Relaxed point defects in NbN (P63/mmc)

Each is one defect in a periodic cell, named by the atoms that it adds and removes. Nearby atoms may have rearranged, and its site needn't be the most stable one. Unless it was free, the lattice is the bulk crystal's, which may come from another functional.

Pd in place of one Nb atom (N32Nb31Pd), relaxed in r2SCAN:
64
Lattice="7.4244 2.5719 -5.5804 -1.4849 7.7156 -5.5804 -1.4849 7.7156 5.5804" pbc="T T T"
Nb 4.487 9.425 -9.776
N 5.946 10.132 -8.329
Nb 5.944 8.545 -6.954
Nb 2.969 8.582 -6.981
Nb 4.47 11.15 -7.005
N 2.962 5.155 -5.573
N 5.847 5.202 -5.635
N 1.482 7.722 -5.575
N 4.444 7.723 -5.573
N 0.109 10.346 -5.638
N 2.991 10.296 -5.584
N 4.464 12.858 -5.586
N 4.462 17.887 -5.638
Nb 1.488 4.287 -4.186
Nb 4.467 4.318 -4.194
Nb -0.025 6.849 -4.196
Nb 5.922 6.839 -4.194
Nb 2.964 6.866 -4.187
Nb 4.46 9.434 -4.186
Nb 1.484 9.463 -4.196
Nb 0.025 11.983 -4.196
Nb 2.981 12.008 -4.186
Nb 1.485 14.579 -4.187
Nb 4.459 14.567 -4.186
Pd -1.477 9.431 -3.941
N 1.489 2.568 -2.786
N 4.481 2.581 -2.811
N 0.007 5.126 -2.788
N 2.959 5.155 -2.801
N 1.472 7.727 -2.807
N 4.443 7.725 -2.801
N 2.992 10.297 -2.788
N 1.482 12.869 -2.802
N 4.468 12.856 -2.786
N 2.964 15.436 -2.802
N 5.809 5.224 -2.747
N 0.142 10.366 -2.749
Nb 1.488 0.86 -1.363
Nb 0.009 3.421 -1.359
Nb 2.993 3.441 -1.418
Nb 1.478 6.008 -1.396
Nb 4.431 6.019 -1.378
Nb 0 8.578 -1.422
Nb 2.964 8.582 -1.396
Nb 5.945 8.553 -1.418
Nb -1.478 11.136 -1.425
Nb 4.47 11.148 -1.359
Nb 1.516 11.162 -1.373
Nb -0.005 13.72 -1.401
Nb 2.958 13.728 -1.411
N 0.009 5.13 0.012
N 2.964 5.153 0.008
N -1.476 7.719 -0.006
N 1.477 7.725 -0.004
N 4.447 7.723 0.008
N 0.005 10.285 -0.006
N 2.99 10.293 0.012
N -1.478 12.844 -0.003
Nb 0.003 6.858 1.395
Nb -1.479 9.431 1.394
Nb 1.491 9.435 1.395
N 0.009 5.123 2.77
N -1.475 7.72 2.794
N 1.479 7.724 2.794
